Relaxed point defects in SrSiO3 (Pm-3m)

Each is one defect in a periodic cell, named by the atoms that it adds and removes. Nearby atoms may have rearranged, and its site needn't be the most stable one. Unless it was free, the lattice is the bulk crystal's, which may come from another functional.

Sr in place of one O atom (O47Si16Sr17, charge +3, atomic moments summing to 0.8 μB), loosely relaxed in r2SCAN:
80
Lattice="7.3156 7.3156 0 7.3156 0 -7.3156 0 7.3156 -7.3156" pbc="T T T"
O 9.154 9.134 -14.573
O 7.313 5.551 -12.803
O 9.155 7.367 -12.804
Sr 7.316 9.139 -12.801
Si 9.612 9.137 -12.803
O 9.157 10.901 -12.802
O 10.969 12.793 -12.803
Si 12.796 12.774 -12.803
Sr 7.312 3.662 -10.961
O 9.156 9.135 -11.033
O 9.15 12.788 -10.971
O 12.789 12.798 -10.969
Sr 11.005 10.996 -10.942
Sr 10.933 14.59 -10.942
Sr 7.312 7.153 -10.817
Sr 7.312 11.114 -10.825
O 7.312 9.136 -9.217
Si 12.796 9.134 -9.165
O 7.312 1.819 -9.073
Si 5.447 5.477 -9.145
O 7.312 5.477 -9.144
Si 9.177 5.477 -9.145
O 5.473 7.302 -9.149
O 9.151 7.302 -9.149
O 12.789 7.302 -9.141
O 3.654 9.135 -9.145
Si 5.481 9.135 -9.125
Si 9.143 9.135 -9.125
O 10.97 9.135 -9.145
O 9.15 10.967 -9.15
O 12.789 10.967 -9.139
O 7.312 12.792 -9.147
Si 9.173 12.792 -9.145
O 10.969 12.792 -9.145
O 9.151 14.617 -9.142
Sr 7.313 3.8 -7.467
Sr 7.313 14.468 -7.472
O 5.469 1.817 -7.256
O 5.473 5.471 -7.319
O 9.151 5.472 -7.32
O 12.789 5.482 -7.32
Sr 3.689 7.275 -7.348
Sr 7.312 7.294 -7.329
Sr 10.934 7.275 -7.347
O 5.527 9.136 -7.332
O 9.096 9.135 -7.332
Sr 7.312 10.977 -7.328
Sr 10.932 10.996 -7.348
O 9.15 12.797 -7.32
O 5.47 0.051 -5.488
Si 5.008 1.822 -5.487
O 5.467 3.583 -5.486
O 7.312 5.405 -5.486
Si 1.828 5.457 -5.487
O 3.655 5.477 -5.487
Si 5.481 5.499 -5.487
Si 9.144 5.499 -5.487
O 5.527 7.291 -5.487
O 9.095 7.291 -5.487
O 3.871 9.135 -5.487
Si 5.592 9.136 -5.487
O 7.311 9.135 -5.487
Si 9.029 9.135 -5.487
O 10.75 9.134 -5.487
O 5.527 10.98 -5.487
O 9.096 10.979 -5.487
O 5.47 1.819 -3.718
O 1.835 5.483 -3.654
O 5.474 5.472 -3.655
Sr 3.618 3.68 -3.627
Sr 3.691 7.274 -3.626
Sr 7.312 7.295 -3.646
O 5.527 9.136 -3.643
O 9.096 9.136 -3.643
Si 1.828 1.819 -1.85
O 1.835 3.652 -1.824
O 5.474 3.652 -1.834
O 3.655 5.477 -1.83
Si 5.451 5.477 -1.83
Sr 3.692 3.681 -0.033

Si in place of one O atom (O47Si17Sr16, charge +2), loosely relaxed in r2SCAN:
80
Lattice="7.3156 7.3156 0 7.3156 0 -7.3156 0 7.3156 -7.3156" pbc="T T T"
O 5.973 7.222 -12.808
O 8.674 7.227 -12.806
Si 7.277 8.462 -12.827
Si 9.3 9.386 -12.785
O 12.749 10.929 -12.802
Si 12.905 12.714 -12.805
O 11.108 12.908 -12.801
Sr 3.707 7.315 -10.965
Sr 10.924 7.317 -10.961
O 12.78 9.147 -10.986
Sr 11.028 11.006 -10.951
O 9.193 12.802 -11.009
Sr 7.317 3.621 -10.93
O 5.537 5.475 -10.936
O 9.099 5.473 -10.928
O 5.467 9.161 -10.914
O 9.153 9.151 -10.927
Sr 7.323 7.147 -10.605
Si 12.79 9.154 -9.172
O 9.153 10.975 -9.168
Si 9.188 12.77 -9.203
O 10.979 12.783 -9.152
O 5.491 3.667 -9.128
O 9.14 3.666 -9.122
Si 5.456 5.461 -9.092
Si 9.177 5.462 -9.088
O 5.449 7.302 -9.088
O 9.185 7.303 -9.083
O 7.316 9.131 -9.123
Si 5.458 9.158 -9.114
Si 9.171 9.155 -9.118
O 10.982 9.161 -9.138
O 7.316 5.455 -9.024
O 12.835 9.147 -7.371
Sr 7.317 10.934 -7.366
O 5.525 12.784 -7.358
O 9.113 12.78 -7.366
Sr 7.315 3.681 -7.33
O 5.436 5.496 -7.283
O 9.194 5.494 -7.28
Sr 3.6 7.319 -7.327
Sr 7.317 7.322 -7.285
Sr 11.034 7.322 -7.321
O 5.468 9.149 -7.305
O 9.165 9.152 -7.305
Sr 10.93 11.007 -7.345
O 1.888 3.618 -5.487
O 5.386 3.776 -5.481
O 9.227 3.753 -5.487
Si 1.734 5.407 -5.488
O 7.314 5.486 -5.488
O 3.527 5.599 -5.485
Si 5.448 5.565 -5.486
Si 9.177 5.556 -5.487
O 5.469 7.337 -5.487
O 9.165 7.335 -5.487
O 3.622 9.099 -5.492
Si 5.51 9.149 -5.487
O 11.001 9.107 -5.49
O 7.316 9.152 -5.486
Si 9.118 9.151 -5.487
O 7.32 12.531 -5.496
Si 5.305 2.114 -5.449
O 1.853 1.836 -3.671
O 5.438 5.493 -3.688
Sr 7.318 7.317 -3.691
Sr 3.597 3.7 -3.622
Sr 7.315 3.678 -3.645
Si 1.845 1.838 -1.855
O 7.318 5.439 -1.949
Si 5.446 5.457 -1.883
O 5.454 7.293 -1.89
O 9.184 7.292 -1.897
O 7.319 9.124 -1.874
O 3.648 1.847 -1.819
O 5.479 3.664 -1.846
O 3.654 5.471 -1.827
Sr 7.326 7.132 -0.376
O 1.804 1.826 -0.051
Sr 3.7 3.689 -0.021

Si in place of one O atom (O47Si17Sr16, charge +4), loosely relaxed in r2SCAN:
80
Lattice="7.3156 7.3156 0 7.3156 0 -7.3156 0 7.3156 -7.3156" pbc="T T T"
O 12.778 12.734 -14.551
O 8.638 7.86 -12.882
O 9.256 10.991 -12.766
Si 12.81 12.529 -12.8
O 11.064 12.851 -12.777
Si 9.388 9.347 -12.49
O 5.526 5.551 -11.066
O 9.105 5.552 -11.066
Sr 7.316 3.664 -10.955
Sr 7.316 10.975 -10.953
O 9.185 12.746 -10.997
Sr 3.64 7.277 -10.918
Sr 7.315 7.285 -10.87
Sr 11.08 11.004 -10.868
O 9.227 9.19 -10.847
O 5.553 3.739 -9.172
O 9.078 3.739 -9.172
Si 12.904 9.116 -9.208
O 7.315 12.638 -9.216
Si 9.202 12.727 -9.223
O 9.125 14.512 -9.163
O 3.678 5.469 -9.147
Si 5.477 5.528 -9.11
Si 9.155 5.528 -9.111
O 7.316 5.596 -9.135
O 5.429 7.324 -9.12
O 9.203 7.324 -9.121
O 7.316 9.133 -9.13
O 5.428 10.952 -9.106
O 9.202 10.952 -9.106
Si 5.456 9.131 -9.048
Si 9.175 9.131 -9.048
O 11.111 9.135 -9.038
Sr 7.315 14.186 -7.578
O 5.932 1.844 -7.452
O 8.699 1.844 -7.452
Sr 7.316 3.94 -7.409
Sr 3.703 3.642 -7.341
Sr 10.929 3.642 -7.341
O 5.435 5.515 -7.275
O 9.196 5.516 -7.275
Sr 3.558 7.303 -7.301
Sr 7.315 7.319 -7.298
Sr 11.074 7.303 -7.301
O 5.463 9.111 -7.289
O 9.168 9.111 -7.289
Sr 7.316 10.884 -7.343
O 1.853 5.418 -7.235
Si 7.315 1.587 -6.234
O 5.992 0.544 -5.567
Si 1.821 5.214 -5.485
O 7.316 5.448 -5.475
O 3.567 5.536 -5.461
Si 5.452 5.528 -5.473
Si 9.179 5.528 -5.473
O 5.47 7.293 -5.466
O 9.161 7.293 -5.466
O 3.651 9.073 -5.497
Si 5.528 9.07 -5.459
O 7.315 9.096 -5.467
Si 9.103 9.071 -5.458
O 10.98 9.073 -5.497
O 5.467 10.851 -5.459
O 9.164 10.851 -5.459
O 7.315 12.733 -5.525
O 5.374 3.675 -5.45
Si 5.244 2.031 -5.174
O 1.882 1.789 -3.672
O 5.446 5.431 -3.681
Sr 7.315 7.232 -3.682
O 5.433 9.104 -3.672
Sr 3.55 3.688 -3.552
Sr 3.676 7.277 -3.603
O 5.404 1.874 -3.532
O 7.315 9.085 -2.099
Si 1.727 1.801 -1.893
Si 5.429 5.411 -1.908
O 3.638 5.47 -1.832
O 5.506 7.196 -1.847
O 3.52 1.82 -1.722

Si in place of one O atom (O47Si17Sr16, charge +6), loosely relaxed in r2SCAN:
80
Lattice="7.3156 7.3156 0 7.3156 0 -7.3156 0 7.3156 -7.3156" pbc="T T T"
O 12.788 12.792 -14.61
Si 12.833 12.54 -12.814
O 11.104 12.869 -12.795
O 8.596 7.768 -12.656
O 9.225 11.044 -12.698
O 6.038 7.776 -12.65
Si 9.441 9.371 -12.574
O 5.546 5.49 -11.021
O 9.087 5.49 -11.023
O 9.197 12.824 -10.971
Sr 11.001 14.593 -10.966
O 9.231 9.246 -10.899
Sr 7.316 11.028 -10.91
Sr 11.067 11.039 -10.904
Sr 7.317 7.24 -10.734
Si 12.836 9.131 -9.402
O 3.69 5.475 -9.156
O 10.941 5.475 -9.156
O 12.792 7.33 -9.153
O 7.316 9.16 -9.158
O 7.316 12.7 -9.244
Si 9.236 12.734 -9.212
O 5.547 3.614 -9.146
O 9.085 3.615 -9.147
Si 5.477 5.514 -9.117
O 7.315 5.518 -9.114
Si 9.154 5.513 -9.116
O 5.436 7.329 -9.137
O 9.197 7.33 -9.137
Si 5.474 9.156 -9.089
Si 9.158 9.156 -9.087
O 11.108 9.151 -9.074
O 9.2 10.975 -9.119
Sr 7.317 14.229 -7.708
Sr 3.689 3.664 -7.354
Sr 7.315 3.899 -7.396
Sr 7.316 10.914 -7.374
O 1.844 5.476 -7.294
O 5.437 5.493 -7.299
O 9.195 5.492 -7.299
Sr 3.616 7.295 -7.334
Sr 7.317 7.31 -7.322
Sr 11.014 7.296 -7.333
O 5.467 9.123 -7.336
O 9.164 9.124 -7.335
O 6.027 1.975 -6.888
O 8.603 1.982 -6.881
Si 7.316 1.251 -6.087
O 10.946 9.08 -5.55
O 7.316 12.749 -5.555
Si 1.801 5.225 -5.499
Si 5.475 5.544 -5.474
O 7.317 5.47 -5.47
Si 9.158 5.543 -5.473
O 3.531 5.552 -5.478
O 5.469 7.296 -5.507
O 9.163 7.296 -5.506
O 3.684 9.08 -5.549
Si 5.548 9.082 -5.549
O 7.315 9.098 -5.534
Si 9.082 9.081 -5.548
O 5.482 10.868 -5.512
O 9.149 10.868 -5.512
O 5.411 3.725 -5.385
Si 5.188 2.055 -5.258
O 5.484 9.118 -3.761
O 9.149 9.118 -3.761
O 5.435 5.508 -3.656
Sr 7.316 7.259 -3.715
Sr 7.315 10.972 -3.658
O 5.397 1.932 -3.581
Sr 3.566 3.723 -3.589
Sr 3.632 7.277 -3.648
Si 1.796 1.815 -2.087
Si 5.395 5.418 -1.897
O 7.317 9.075 -1.884
O 1.84 0.014 -1.838
O 3.522 1.835 -1.756
O 5.432 3.66 -1.803
Sr 3.627 3.664 -0.04

Si in place of one O atom (O47Si17Sr16, charge -2), loosely relaxed in r2SCAN:
80
Lattice="7.3156 7.3156 0 7.3156 0 -7.3156 0 7.3156 -7.3156" pbc="T T T"
Si 7.315 8.943 -12.874
O 7.315 5.508 -12.802
Si 9.335 9.213 -12.799
O 9.278 11.063 -12.796
O 10.979 12.76 -12.806
Si 12.784 12.836 -12.8
Sr 7.315 3.662 -10.959
O 9.142 5.464 -10.95
Sr 7.316 10.927 -11
O 9.157 12.8 -10.967
Sr 10.969 14.613 -10.952
O 5.489 5.463 -10.95
Sr 7.315 7.249 -10.899
O 9.296 9.156 -10.867
Sr 11.005 10.992 -10.947
Si 5.458 9.14 -9.159
Si 9.173 9.14 -9.159
O 10.979 9.13 -9.156
O 12.798 10.982 -9.151
O 7.315 12.736 -9.209
Si 9.14 12.777 -9.165
O 9.141 14.599 -9.167
O 7.316 1.823 -9.119
Si 5.495 5.474 -9.134
O 7.315 5.46 -9.119
Si 9.136 5.474 -9.134
O 5.487 7.288 -9.121
O 9.144 7.288 -9.122
O 7.315 9.143 -9.143
Si 12.775 9.141 -9.113
O 9.155 10.979 -9.136
O 10.976 12.795 -9.144
O 2.028 9.157 -7.402
O 12.603 9.156 -7.401
Sr 7.316 3.652 -7.324
O 5.482 5.488 -7.324
O 9.149 5.488 -7.324
Sr 3.663 7.29 -7.334
Sr 7.315 7.299 -7.321
Sr 10.968 7.29 -7.334
O 5.485 9.141 -7.314
O 9.146 9.141 -7.314
Sr 7.315 10.974 -7.327
Sr 10.947 10.997 -7.337
O 5.494 12.773 -7.344
O 9.137 12.773 -7.344
Si 5.297 1.898 -5.483
O 5.353 3.747 -5.479
O 3.652 5.444 -5.49
Si 1.847 5.521 -5.485
Si 5.454 5.472 -5.485
O 7.315 5.476 -5.481
Si 9.177 5.472 -5.486
O 2.043 7.219 -5.483
O 12.588 7.219 -5.482
O 5.476 7.311 -5.485
O 9.155 7.311 -5.485
O 7.315 9.123 -5.493
O 3.724 9.174 -5.47
Si 5.51 9.151 -5.481
Si 9.122 9.151 -5.481
O 10.907 9.174 -5.47
O 5.518 10.97 -5.485
O 9.113 10.97 -5.485
O 5.474 5.484 -3.651
Sr 7.315 7.298 -3.652
O 5.506 9.141 -3.654
O 9.125 9.141 -3.654
O 5.335 1.839 -3.551
Sr 3.626 3.676 -3.631
Sr 3.662 7.297 -3.637
O 5.49 7.284 -1.852
Si 1.856 1.825 -1.798
O 3.652 1.814 -1.841
O 1.833 3.667 -1.836
O 5.476 3.664 -1.821
O 3.655 5.48 -1.829
Si 5.491 5.461 -1.85
Sr 7.315 7.188 -0.129
Sr 3.684 3.681 -0.022

Si in place of one O atom (O47Si17Sr16, charge +3, atomic moments summing to 0.6 μB), loosely relaxed in r2SCAN:
80
Lattice="7.3156 7.3156 0 7.3156 0 -7.3156 0 7.3156 -7.3156" pbc="T T T"
O 5.94 7.639 -12.865
O 8.681 7.65 -12.864
O 9.292 11.057 -12.765
Si 12.841 12.604 -12.808
O 11.11 12.897 -12.785
Si 9.328 9.345 -12.548
Sr 7.315 3.652 -10.957
O 5.546 5.526 -11.017
O 9.085 5.527 -11.019
Sr 7.315 10.971 -10.972
O 9.196 12.768 -10.994
Sr 3.661 7.293 -10.934
Sr 10.97 7.295 -10.935
O 9.229 9.181 -10.865
Sr 11.077 11.002 -10.898
Sr 7.314 7.27 -10.821
Si 12.892 9.121 -9.187
O 7.316 12.649 -9.246
Si 9.209 12.732 -9.213
O 11.001 12.78 -9.151
O 9.143 14.53 -9.188
O 5.552 3.706 -9.148
O 9.081 3.709 -9.15
Si 5.478 5.512 -9.109
Si 9.153 5.514 -9.11
O 7.316 5.561 -9.099
O 5.435 7.327 -9.108
O 9.196 7.328 -9.11
Si 5.453 9.137 -9.064
O 7.315 9.138 -9.13
Si 9.177 9.137 -9.066
O 9.197 10.949 -9.128
O 11.101 9.143 -9.044
Sr 7.317 14.24 -7.633
O 5.887 1.804 -7.405
O 8.751 1.805 -7.408
Sr 7.318 3.863 -7.366
Sr 7.315 10.896 -7.351
Sr 3.688 3.652 -7.331
Sr 10.945 3.653 -7.332
O 5.435 5.519 -7.279
O 9.196 5.522 -7.28
Sr 3.551 7.314 -7.302
Sr 7.315 7.324 -7.288
Sr 11.08 7.314 -7.302
O 5.465 9.125 -7.292
O 9.166 9.125 -7.292
O 5.479 12.731 -7.295
O 9.152 12.731 -7.293
Si 7.311 1.474 -6.034
Si 1.791 5.283 -5.492
Si 5.452 5.529 -5.474
O 7.315 5.463 -5.476
Si 9.18 5.53 -5.474
O 3.52 5.581 -5.469
O 5.463 7.305 -5.474
O 9.167 7.305 -5.473
O 3.625 9.097 -5.505
Si 5.521 9.098 -5.466
O 7.315 9.116 -5.47
Si 9.11 9.097 -5.465
O 11.004 9.097 -5.504
O 5.468 10.891 -5.472
O 9.163 10.889 -5.472
O 7.317 12.705 -5.534
O 5.339 3.74 -5.447
Si 5.3 2.027 -5.227
O 1.874 1.803 -3.677
O 5.435 5.453 -3.678
Sr 7.316 7.249 -3.696
O 5.442 9.118 -3.678
Sr 3.555 3.687 -3.581
O 5.401 1.863 -3.547
O 7.316 9.083 -2.058
Si 1.741 1.806 -1.871
Si 5.423 5.417 -1.897
O 5.49 7.216 -1.872
O 5.434 3.634 -1.813
O 3.631 5.466 -1.836
O 3.532 1.827 -1.729

Si in place of one O atom (O47Si17Sr16, charge +1, atomic moments summing to 0.6 μB), loosely relaxed in r2SCAN:
80
Lattice="7.3156 7.3156 0 7.3156 0 -7.3156 0 7.3156 -7.3156" pbc="T T T"
O 5.88 7.219 -12.806
O 8.797 7.215 -12.804
Si 7.266 8.573 -12.779
Si 9.314 9.35 -12.802
O 12.762 10.937 -12.803
O 9.233 11.053 -12.806
Si 12.899 12.743 -12.804
O 11.089 12.891 -12.801
Sr 3.706 7.309 -10.967
Sr 10.925 7.309 -10.964
O 12.787 9.145 -10.979
Sr 7.315 10.969 -10.966
Sr 11.024 11.007 -10.952
O 9.183 12.799 -11.008
Sr 7.318 3.62 -10.93
O 5.533 5.462 -10.931
O 9.107 5.458 -10.921
O 9.229 9.17 -10.916
Sr 7.328 7.143 -10.656
O 7.314 9.133 -9.155
Si 12.768 9.154 -9.15
O 9.147 10.979 -9.166
Si 9.172 12.774 -9.194
O 10.976 12.786 -9.153
O 5.485 3.668 -9.135
O 9.146 3.664 -9.122
Si 5.465 5.458 -9.1
Si 9.169 5.457 -9.091
O 5.457 7.298 -9.099
O 9.177 7.295 -9.089
Si 5.45 9.157 -9.14
Si 9.178 9.154 -9.146
O 10.972 9.155 -9.147
O 7.317 5.442 -9.024
O 12.73 9.172 -7.393
Sr 7.319 10.938 -7.363
Sr 10.921 11.01 -7.355
O 5.528 12.782 -7.359
O 9.114 12.777 -7.369
Sr 7.312 3.643 -7.327
O 5.441 5.49 -7.289
O 9.189 5.487 -7.282
Sr 3.61 7.31 -7.327
Sr 7.316 7.32 -7.298
Sr 11.027 7.314 -7.322
O 5.477 9.147 -7.313
O 9.155 9.149 -7.315
Si 5.283 2.097 -5.468
O 1.878 3.625 -5.489
O 5.371 3.771 -5.486
Si 1.751 5.432 -5.489
O 7.313 5.47 -5.491
Si 9.17 5.539 -5.49
O 3.553 5.578 -5.485
Si 5.452 5.552 -5.488
O 5.478 7.331 -5.488
O 9.156 7.328 -5.488
O 3.653 9.104 -5.493
Si 5.509 9.149 -5.488
O 10.969 9.111 -5.493
O 7.317 9.15 -5.485
Si 9.119 9.151 -5.488
O 7.325 12.574 -5.491
O 1.847 1.833 -3.662
O 5.448 5.49 -3.685
Sr 7.317 7.318 -3.677
O 5.385 1.871 -3.59
Sr 3.598 3.702 -3.618
O 7.318 5.445 -1.936
Si 5.463 5.462 -1.872
O 5.46 7.293 -1.88
O 9.177 7.292 -1.888
Si 1.862 1.837 -1.831
O 3.654 1.84 -1.82
O 5.483 3.668 -1.839
O 3.657 5.472 -1.823
O 7.319 9.13 -1.838
Sr 7.327 7.162 -0.309
O 1.896 1.844 -0.065
Sr 3.706 3.69 -0.023

Si in place of one O atom (O47Si17Sr16, charge +5, atomic moments summing to 0.6 μB), loosely relaxed in r2SCAN:
80
Lattice="7.3156 7.3156 0 7.3156 0 -7.3156 0 7.3156 -7.3156" pbc="T T T"
O 12.756 12.744 -14.511
O 8.547 8.065 -12.875
O 9.162 10.908 -12.777
Si 12.789 12.499 -12.798
O 11.01 12.8 -12.771
Si 9.471 9.349 -12.411
O 12.824 12.905 -11.11
Sr 7.316 3.69 -10.962
O 12.73 9.096 -10.99
O 9.168 12.714 -11.003
Sr 7.315 7.293 -10.881
Sr 7.316 10.962 -10.929
Sr 10.929 14.569 -10.902
O 5.368 9.182 -10.804
O 9.264 9.183 -10.804
Sr 11.095 11.018 -10.841
O 5.559 3.779 -9.193
O 9.072 3.78 -9.192
O 7.316 5.628 -9.155
Si 12.919 9.097 -9.245
O 7.315 12.61 -9.199
Si 9.199 12.716 -9.232
O 9.102 14.485 -9.163
O 3.671 5.474 -9.142
Si 5.471 5.544 -9.1
Si 9.16 5.545 -9.1
O 10.96 5.475 -9.142
O 5.417 7.319 -9.112
O 9.215 7.319 -9.113
O 7.315 9.13 -9.13
O 5.419 10.952 -9.084
O 9.212 10.952 -9.084
Si 5.443 9.125 -9.024
Si 9.188 9.125 -9.024
O 11.134 9.127 -9.026
O 5.971 1.848 -7.535
O 8.659 1.848 -7.535
Sr 7.316 4.005 -7.45
Sr 7.315 14.131 -7.54
Sr 3.728 3.633 -7.341
Sr 10.903 3.634 -7.341
O 5.438 5.517 -7.268
O 9.194 5.518 -7.268
Sr 3.56 7.296 -7.303
Sr 7.316 7.327 -7.299
Sr 11.072 7.296 -7.303
O 5.461 9.105 -7.281
O 9.17 9.105 -7.281
Sr 7.315 10.87 -7.331
O 1.875 5.429 -7.195
Si 7.315 1.641 -6.435
O 6.084 0.749 -5.559
O 5.469 3.592 -5.461
Si 1.842 5.184 -5.483
O 7.316 5.445 -5.477
O 3.621 5.484 -5.455
Si 5.461 5.543 -5.474
Si 9.17 5.543 -5.474
O 5.479 7.291 -5.458
O 9.152 7.291 -5.458
O 3.677 9.05 -5.495
O 10.954 9.05 -5.495
O 7.315 9.095 -5.455
O 5.459 10.835 -5.451
O 9.172 10.835 -5.451
O 7.315 12.733 -5.524
Si 5.54 9.062 -5.45
Si 9.091 9.062 -5.45
Si 5.161 2.033 -5.096
O 1.806 5.589 -3.794
O 1.901 1.781 -3.675
O 5.463 5.399 -3.687
Sr 7.315 7.211 -3.685
Sr 3.701 7.254 -3.587
Sr 3.536 3.702 -3.525
O 7.315 9.091 -2.178
Si 1.712 1.781 -1.929
Si 5.432 5.4 -1.916
O 5.529 7.17 -1.847
O 3.496 1.811 -1.71

Si in place of one O atom (O47Si17Sr16, charge -1, atomic moments summing to 0.6 μB), loosely relaxed in r2SCAN:
80
Lattice="7.3156 7.3156 0 7.3156 0 -7.3156 0 7.3156 -7.3156" pbc="T T T"
Si 9.355 9.254 -12.906
O 9.274 11.044 -12.816
O 10.972 12.776 -12.802
Si 12.79 12.819 -12.806
Si 7.316 8.94 -12.612
Sr 7.316 3.649 -10.962
Sr 3.675 7.304 -10.975
Sr 10.956 7.304 -10.975
Sr 10.993 10.987 -10.953
O 9.148 12.806 -10.969
O 9.305 9.162 -10.888
Sr 7.315 11.005 -10.926
O 12.803 12.761 -10.942
Sr 7.315 7.14 -10.811
Si 5.471 9.137 -9.176
O 7.315 9.132 -9.162
Si 9.16 9.137 -9.176
Si 9.144 12.8 -9.152
O 9.149 14.615 -9.158
O 7.316 1.819 -9.128
O 7.315 5.413 -9.077
Si 5.481 5.457 -9.125
Si 9.15 5.458 -9.125
O 5.486 7.279 -9.116
O 9.145 7.279 -9.116
O 3.658 9.133 -9.128
O 10.974 9.133 -9.128
Si 12.769 9.136 -9.144
O 9.137 10.99 -9.137
O 12.79 10.967 -9.142
O 10.972 12.795 -9.146
O 1.962 9.15 -7.396
O 12.669 9.149 -7.396
Sr 10.922 11.002 -7.356
Sr 7.315 14.576 -7.359
Sr 7.316 3.636 -7.31
O 5.474 5.476 -7.319
O 9.157 5.476 -7.319
Sr 3.672 7.288 -7.334
Sr 7.315 7.298 -7.32
Sr 10.959 7.288 -7.334
O 5.506 9.142 -7.321
O 9.125 9.141 -7.321
Sr 7.315 10.973 -7.331
O 9.135 12.782 -7.344
Si 5.276 1.938 -5.589
O 5.358 3.728 -5.499
Si 1.841 5.504 -5.49
O 3.659 5.46 -5.486
Si 5.454 5.48 -5.49
O 7.316 5.459 -5.49
Si 9.177 5.48 -5.49
O 1.973 7.212 -5.51
O 12.658 7.211 -5.509
O 5.488 7.313 -5.493
O 9.143 7.313 -5.493
Si 5.517 9.149 -5.501
O 7.316 9.134 -5.485
Si 9.114 9.148 -5.501
O 3.723 9.16 -5.513
O 10.908 9.16 -5.513
O 5.505 10.969 -5.493
O 9.126 10.969 -5.493
O 7.315 12.799 -5.486
O 5.483 5.491 -3.654
Sr 7.316 7.305 -3.657
O 5.487 9.141 -3.665
O 9.144 9.14 -3.665
O 5.326 1.846 -3.572
Sr 3.638 3.672 -3.637
O 1.828 5.446 -3.627
Si 1.862 1.821 -1.829
O 1.841 3.652 -1.827
O 5.494 3.674 -1.822
O 3.659 5.48 -1.831
Si 5.486 5.484 -1.837
O 7.315 5.489 -1.843
O 5.483 7.3 -1.843
Sr 3.709 3.688 -0.041
O 5.495 5.467 -0.029

Si in place of one Sr atom (O48Si17Sr15, charge +2), loosely relaxed in r2SCAN:
80
Lattice="7.3156 7.3156 0 7.3156 0 -7.3156 0 7.3156 -7.3156" pbc="T T T"
O 5.946 7.285 -13
O 8.67 7.354 -12.969
Si 12.895 12.704 -12.886
O 9.191 10.964 -12.836
O 11.069 12.87 -12.819
Si 9.252 9.273 -12.682
O 5.53 5.507 -11.003
O 9.104 5.506 -11.005
O 9.192 9.112 -10.991
Sr 14.627 10.973 -10.972
Sr 10.977 14.586 -10.968
Sr 7.312 7.277 -10.868
Sr 7.331 11.021 -10.923
Sr 11.025 11.01 -10.941
O 7.323 9.119 -9.163
Si 12.897 9.065 -9.245
O 5.473 10.929 -9.171
O 9.168 10.926 -9.172
O 7.324 12.758 -9.192
O 10.988 12.787 -9.163
O 5.527 3.626 -9.126
O 9.106 3.632 -9.13
Si 5.475 5.493 -9.141
O 7.316 5.518 -9.118
Si 9.161 5.495 -9.137
O 5.45 7.329 -9.135
O 9.181 7.327 -9.14
Si 5.474 9.138 -9.095
Si 9.169 9.133 -9.099
O 11.068 9.128 -9.082
Si 9.092 12.838 -9.113
Sr 7.316 3.765 -7.362
Sr 7.322 10.944 -7.381
Sr 10.975 10.984 -7.361
O 5.495 12.729 -7.355
O 5.943 1.636 -7.342
O 8.677 1.669 -7.268
O 5.452 5.498 -7.306
O 9.179 5.498 -7.306
Sr 3.566 7.288 -7.341
Sr 7.319 7.308 -7.327
Sr 11.077 7.292 -7.338
O 5.474 9.125 -7.316
O 9.17 9.122 -7.313
O 9.143 12.743 -7.344
Si 7.289 0.772 -6.543
Si 1.754 5.371 -5.558
O 3.571 9.053 -5.581
O 11.099 9.058 -5.575
O 5.42 3.689 -5.511
Si 5.471 5.541 -5.496
O 7.322 5.472 -5.512
Si 9.169 5.536 -5.502
O 3.554 5.569 -5.498
O 5.477 7.319 -5.509
O 9.167 7.323 -5.509
Si 5.528 9.122 -5.513
O 7.319 9.134 -5.502
Si 9.105 9.119 -5.517
O 5.437 10.91 -5.509
O 9.211 10.903 -5.508
O 7.33 12.58 -5.513
O 7.229 1.957 -5.358
Si 5.397 2.017 -5.305
O 5.476 5.464 -3.702
O 9.165 5.464 -3.706
Sr 7.319 7.26 -3.685
O 5.438 9.125 -3.724
O 9.212 9.126 -3.733
O 5.416 1.806 -3.632
Sr 3.61 3.707 -3.615
Sr 3.666 7.275 -3.648
Si 1.756 1.76 -1.952
O 7.333 9.121 -2.047
O 5.495 7.28 -1.901
O 9.145 7.292 -1.889
O 3.552 1.821 -1.75
O 3.644 5.474 -1.848
Si 5.55 5.516 -1.802
Sr 3.662 3.678 -0.043
